Relaxed structures: I4/mmm Ba2ZrO4(001) on C2/m SrBi2O4(100)

3 cells of Ba2ZrO4(001) on 2 of SrBi2O4(100), with [010] along [010]; the film is strained by +3.7% and −3.8% in the plane and +0.3% along its normal. The learned potential PET-MAD placed the film on the substrate, for up to three pairs of terminations. DFT then relaxed up to 6 Å on each side of the interface, with the rest of the substrate held and the rest of the film rigid, and the same atoms of each slab alone.

The interface (18 Ba, 16 Bi, 68 O, 8 Sr and 9 Zr atoms), relaxed in r2SCAN+rVV10:
119
Lattice="4.3374 0 0 0 12.0713 0 0 0 50.4" pbc="T T F"
Bi 2.169 3.102 6.77
Bi 2.169 9.137 6.77
O 0.003 3.734 7.067
O 2.171 5.21 7.114
O 0.003 9.77 7.067
O 2.171 11.246 7.114
Bi 4.337 5.894 7.195
Bi 4.337 11.93 7.195
O 2.171 2.382 8.664
O 2.171 8.418 8.664
O 0.001 5.843 9.208
O 0.001 11.879 9.208
Sr 0.001 3.428 9.828
Sr 0.001 9.464 9.828
Sr 2.17 0.557 10.35
Sr 2.17 6.593 10.35
O 2.169 4.189 10.978
O 2.169 10.224 10.978
O 0 1.597 11.518
O 0 7.633 11.518
Bi 2.169 4.112 12.993
Bi 2.169 10.148 12.993
O 2.169 0.244 13.145
O 0 4.797 13.139
O 2.169 6.28 13.145
O 0 10.832 13.139
Bi 0 0.891 13.432
Bi 0 6.927 13.432
Bi 0 3.786 16.32
Bi 0 9.822 16.32
O 2.169 4.433 16.607
O 0 5.916 16.613
O 2.169 10.468 16.607
O 0 11.951 16.613
Bi 2.169 0.565 16.76
Bi 2.169 6.6 16.76
O 0 3.08 18.235
O 0 9.115 18.235
O 2.167 0.5 18.767
O 2.169 6.535 18.771
Sr 2.173 4.119 19.429
Sr 2.169 10.161 19.365
Sr 4.333 1.27 19.942
Sr 4.337 7.275 19.909
O 0.01 4.873 20.521
O 0.003 10.921 20.486
O 2.151 2.263 21.137
O 2.159 8.357 21.113
O 2.184 5.481 22.424
Bi 0.027 4.755 22.524
Bi 0.009 10.772 22.475
O 2.171 11.461 22.614
O 4.335 0.847 22.795
O 0.013 6.89 22.904
Bi 2.166 7.559 22.993
Bi 2.152 1.488 23.052
O 1.846 0.812 25.981
O 1.806 4.827 25.992
O 1.802 8.855 25.985
Ba 4.255 2.829 26.084
Ba 4.256 6.835 26.063
Ba 4.23 10.887 26.098
O 4.061 0.812 28.046
O 4.048 8.863 28.047
Zr 1.991 0.812 28.066
O 1.779 2.821 28.08
Zr 1.985 4.834 28.057
O 4.051 4.826 28.05
O 1.779 6.845 28.083
Zr 1.981 8.856 28.051
O 1.786 10.873 28.069
Ba 4.146 2.827 30.074
Ba 4.141 6.847 30.068
Ba 4.146 10.861 30.073
O 1.907 0.806 30.193
O 1.892 4.83 30.197
O 1.889 8.864 30.193
O 4.131 2.82 32.68
O 4.131 6.844 32.68
O 4.131 10.867 32.68
Ba 1.963 0.807 32.811
Ba 1.963 4.831 32.811
Ba 1.963 8.855 32.811
O 4.13 0.807 34.801
O 1.963 2.82 34.801
Zr 4.132 2.819 34.801
O 4.13 4.831 34.801
O 1.963 6.843 34.801
Zr 4.132 6.843 34.801
O 4.13 8.855 34.801
O 1.963 10.867 34.801
Zr 4.132 10.867 34.801
Ba 1.963 0.808 36.792
Ba 1.963 4.832 36.792
Ba 1.963 8.855 36.792
O 4.131 2.82 36.922
O 4.131 6.844 36.922
O 4.131 10.868 36.922
O 1.877 0.811 39.396
O 1.877 4.835 39.396
O 1.877 8.859 39.396
Ba 4.149 2.822 39.527
Ba 4.149 6.846 39.527
Ba 4.149 10.869 39.527
Zr 1.989 0.809 41.539
O 1.758 2.821 41.514
Zr 1.989 4.833 41.539
O 1.758 6.845 41.514
Zr 1.989 8.857 41.539
O 1.758 10.869 41.514
O 4.041 0.806 41.551
O 4.041 4.83 41.551
O 4.041 8.853 41.551
Ba 4.284 2.824 43.524
Ba 4.284 6.848 43.524
Ba 4.284 10.871 43.524
O 1.765 0.807 43.604
O 1.765 4.83 43.604
O 1.765 8.854 43.604

The strained slab of I4/mmm Ba2ZrO4(001) alone (18 Ba, 36 O and 9 Zr atoms), relaxed in r2SCAN+rVV10:
63
Lattice="4.3374 0 0 0 12.0713 0 0 0 30.72" pbc="T T F"
O 1.799 0.802 6.551
Ba 4.267 2.813 6.641
O 1.799 4.826 6.552
Ba 4.267 6.837 6.641
O 1.799 8.849 6.551
Ba 4.267 10.861 6.641
Zr 1.984 0.802 8.618
O 4.047 0.802 8.606
O 1.766 2.813 8.64
Zr 1.984 4.825 8.618
O 4.048 4.825 8.606
O 1.766 6.837 8.64
Zr 1.983 8.849 8.618
O 4.048 8.85 8.607
O 1.766 10.861 8.64
Ba 4.144 2.813 10.632
Ba 4.143 6.837 10.632
Ba 4.143 10.861 10.632
O 1.889 0.802 10.755
O 1.889 4.825 10.755
O 1.889 8.849 10.755
O 4.13 2.812 13.239
O 4.13 6.835 13.239
O 4.13 10.859 13.239
Ba 1.961 0.799 13.37
Ba 1.961 4.823 13.37
Ba 1.961 8.847 13.37
O 4.129 0.799 15.36
O 1.961 2.812 15.36
Zr 4.13 2.811 15.36
O 4.129 4.823 15.36
O 1.961 6.835 15.36
Zr 4.13 6.835 15.36
O 4.129 8.847 15.36
O 1.961 10.859 15.36
Zr 4.13 10.859 15.36
Ba 1.961 0.8 17.351
Ba 1.961 4.824 17.351
Ba 1.961 8.847 17.351
O 4.13 2.812 17.482
O 4.13 6.836 17.482
O 4.13 10.86 17.482
O 1.876 0.803 19.955
O 1.876 4.827 19.955
O 1.876 8.851 19.955
Ba 4.147 2.814 20.086
Ba 4.147 6.837 20.086
Ba 4.147 10.861 20.086
Zr 1.988 0.801 22.098
O 4.039 0.798 22.11
O 1.756 2.813 22.073
Zr 1.988 4.825 22.098
O 4.039 4.821 22.11
O 1.756 6.837 22.073
Zr 1.988 8.849 22.098
O 4.039 8.845 22.11
O 1.756 10.861 22.073
Ba 4.283 2.816 24.084
Ba 4.283 6.839 24.084
Ba 4.283 10.863 24.084
O 1.763 0.799 24.163
O 1.763 4.822 24.163
O 1.763 8.846 24.163
